Relaxed structures from a DFT study of these cases:
- Ge in place of one Al atom in the top plane of the Al/Sc-terminated Al3Sc(111) surface
- Ge in place of one Al atom 2.5 Å below the Al/Sc-terminated Al3Sc(111) surface
- Ge in place of one Al atom 4.9 Å below the Al/Sc-terminated Al3Sc(111) surface

They can include metastable forms, forms that only their symmetry keeps from distorting, and reference structures, such as a clean host or a free molecule. Many lattices were held, and may come from another functional. Learned potentials proposed many of the starting structures, and made any amorphous part.

A slab (53 Al, 1 Ge and 18 Sc atoms), relaxed in rev-vdW-DF2 with the first 24 atoms held:
72
Lattice="10.0212 0 0 -5.0106 8.6786 0 0 0 25.3" pbc="T T F"
Sc 3.34 0 5.5
Al 8.351 0 5.5
Al 0.835 1.446 5.5
Al 5.846 1.446 5.5
Sc -1.67 2.893 5.5
Al 3.34 2.893 5.5
Al 0.835 4.339 5.5
Al 5.846 4.339 5.5
Al -1.67 5.786 5.5
Sc 3.34 5.786 5.5
Al -4.176 7.232 5.5
Al 0.835 7.232 5.5
Al 1.67 0 7.862
Sc 6.681 0 7.862
Al -0.835 1.446 7.862
Al 4.176 1.446 7.862
Sc 1.67 2.893 7.862
Al 6.681 2.893 7.862
Al -0.835 4.339 7.862
Al 4.175 4.339 7.862
Sc -3.34 5.786 7.862
Al 1.67 5.786 7.862
Al -0.835 7.232 7.862
Al 4.175 7.232 7.862
Sc 0.002 0 10.234
Al 5.019 0 10.243
Al 7.516 1.447 10.235
Al 2.503 1.452 10.241
Al 0.007 2.893 10.242
Sc 5.01 2.894 10.234
Al -2.509 4.346 10.242
Al 2.507 4.342 10.236
Sc 0.001 5.787 10.238
Al 5.017 5.786 10.241
Al -2.503 7.235 10.236
Al 2.502 7.239 10.243
Al 0.832 1.437 12.61
Al 5.847 1.44 12.602
Sc -1.67 2.893 12.618
Al 3.34 2.889 12.608
Al 0.837 4.336 12.605
Al 5.839 4.332 12.61
Al -1.674 5.786 12.604
Sc 3.34 5.785 12.619
Al 0.832 7.226 12.62
Al 5.842 7.23 12.608
Sc -1.671 8.678 12.619
Al 3.335 8.676 12.602
Sc 1.67 2.887 14.942
Sc 6.676 5.783 14.942
Sc 6.684 0.005 14.959
Al 4.163 1.425 15.02
Al -0.843 1.475 14.992
Al 6.709 2.901 14.992
Al -0.843 4.326 15.011
Al 4.163 4.356 15.027
Al 1.7 5.78 15.014
Al 4.163 7.21 15.02
Al -0.855 7.255 15.014
Al -3.319 8.676 15.027
Sc 9.962 0.029 17.297
Sc 5.065 2.856 17.297
Sc 0.001 5.787 17.302
Al 2.509 1.431 17.508
Ge 7.519 1.452 17.518
Al -0.008 2.929 17.471
Al 2.534 4.335 17.541
Al -2.471 4.351 17.472
Al 4.996 5.781 17.508
Al 2.495 7.171 17.473
Al -2.523 7.255 17.542
Al -0.049 8.639 17.473

A slab (53 Al, 1 Ge and 18 Sc atoms), relaxed in rev-vdW-DF2 with the first 24 atoms held:
72
Lattice="10.0212 0 0 -5.0106 8.6786 0 0 0 25.3" pbc="T T F"
Sc 3.34 0 5.5
Al 8.351 0 5.5
Al 0.835 1.446 5.5
Al 5.846 1.446 5.5
Sc -1.67 2.893 5.5
Al 3.34 2.893 5.5
Al 0.835 4.339 5.5
Al 5.846 4.339 5.5
Al -1.67 5.786 5.5
Sc 3.34 5.786 5.5
Al -4.176 7.232 5.5
Al 0.835 7.232 5.5
Al 1.67 0 7.862
Sc 6.681 0 7.862
Al -0.835 1.446 7.862
Al 4.176 1.446 7.862
Sc 1.67 2.893 7.862
Al 6.681 2.893 7.862
Al -0.835 4.339 7.862
Al 4.175 4.339 7.862
Sc -3.34 5.786 7.862
Al 1.67 5.786 7.862
Al -0.835 7.232 7.862
Al 4.175 7.232 7.862
Sc 0 0 10.236
Al 5.018 0.001 10.242
Al 2.497 1.456 10.245
Al 7.519 1.451 10.246
Al 0.002 2.892 10.244
Sc 5.011 2.892 10.236
Al -2.507 4.341 10.244
Al 2.508 4.339 10.234
Sc 0.001 5.788 10.231
Al 5.023 5.783 10.245
Al -2.507 7.234 10.234
Al 2.502 7.239 10.242
Sc 3.336 0.002 12.614
Al 0.825 1.436 12.621
Al 5.843 1.444 12.608
Al 3.335 2.89 12.617
Al 0.849 4.342 12.577
Al 5.842 4.326 12.621
Al -1.674 5.799 12.578
Sc 3.344 5.783 12.614
Al 0.828 7.22 12.611
Al 5.847 7.226 12.617
Al 3.34 8.675 12.608
Sc -1.662 2.907 12.66
Sc 1.663 8.666 14.948
Al 4.137 1.433 15.025
Al 9.16 1.419 15.034
Sc 1.613 2.915 14.951
Al 6.669 2.857 15.034
Ge -0.865 4.287 15.011
Al 4.161 4.351 15.019
Sc -3.292 5.748 14.952
Al 1.736 5.802 14.997
Al 4.183 7.192 15.025
Al -0.854 7.297 14.997
Al -3.323 8.672 15.018
Sc -0.03 5.733 17.196
Sc 4.992 2.876 17.307
Sc 5.005 8.654 17.306
Al 2.497 1.411 17.501
Al 7.51 1.436 17.543
Al 2.494 4.341 17.509
Al 4.984 5.761 17.502
Al -2.498 7.225 17.509
Al 2.503 7.184 17.485
Al -0.04 8.653 17.485
Al -0.027 2.844 17.562
Al 7.487 4.292 17.563

A slab (53 Al, 1 Ge and 18 Sc atoms), relaxed in rev-vdW-DF2 with the first 24 atoms held:
72
Lattice="10.0212 0 0 -5.0106 8.6786 0 0 0 25.3" pbc="T T F"
Sc 3.34 0 5.5
Al 8.351 0 5.5
Al 0.835 1.446 5.5
Al 5.846 1.446 5.5
Sc -1.67 2.893 5.5
Al 3.34 2.893 5.5
Al 0.835 4.339 5.5
Al 5.846 4.339 5.5
Al -1.67 5.786 5.5
Sc 3.34 5.786 5.5
Al -4.176 7.232 5.5
Al 0.835 7.232 5.5
Al 1.67 0 7.862
Sc 6.681 0 7.862
Al -0.835 1.446 7.862
Al 4.176 1.446 7.862
Sc 1.67 2.893 7.862
Al 6.681 2.893 7.862
Al -0.835 4.339 7.862
Al 4.175 4.339 7.862
Sc -3.34 5.786 7.862
Al 1.67 5.786 7.862
Al -0.835 7.232 7.862
Al 4.175 7.232 7.862
Sc -0.001 0.002 10.234
Al 5.018 0.001 10.241
Al 7.513 1.448 10.24
Al 2.503 1.454 10.241
Al 0.007 2.892 10.248
Al 2.508 4.338 10.24
Al -2.49 4.356 10.212
Sc 0.003 5.786 10.234
Al 5.017 5.807 10.212
Al -2.503 7.236 10.236
Al 2.501 7.238 10.248
Sc 5.023 2.915 10.279
Al 0.81 1.443 12.614
Al 5.838 1.399 12.62
Al 3.303 2.863 12.62
Sc 8.299 2.912 12.62
Al 0.83 4.328 12.607
Ge 5.835 4.321 12.609
Al -1.639 5.804 12.594
Sc 3.383 5.751 12.62
Al 0.845 7.209 12.615
Al -4.176 7.269 12.594
Sc -1.673 8.675 12.619
Al 3.334 8.669 12.607
Sc 6.656 5.742 14.88
Al 4.157 1.416 15.03
Al 9.166 1.453 15.009
Sc 1.657 2.882 14.951
Al -0.864 4.311 15.02
Al 1.686 5.772 15.008
Al -0.861 7.241 15.018
Al 4.165 7.194 15.02
Al -3.32 8.661 15.018
Sc 1.667 8.661 14.951
Al 6.711 2.851 15.068
Al 4.124 4.344 15.069
Sc 5.003 2.879 17.314
Sc -0.006 5.776 17.294
Sc 5.005 8.668 17.294
Al 2.507 1.417 17.491
Al 7.52 1.448 17.55
Al -0.034 2.885 17.485
Al 2.505 4.343 17.549
Al 7.517 4.321 17.497
Al 4.996 5.777 17.497
Al -2.51 7.224 17.523
Al 2.516 7.199 17.485
Al -0.028 8.665 17.492
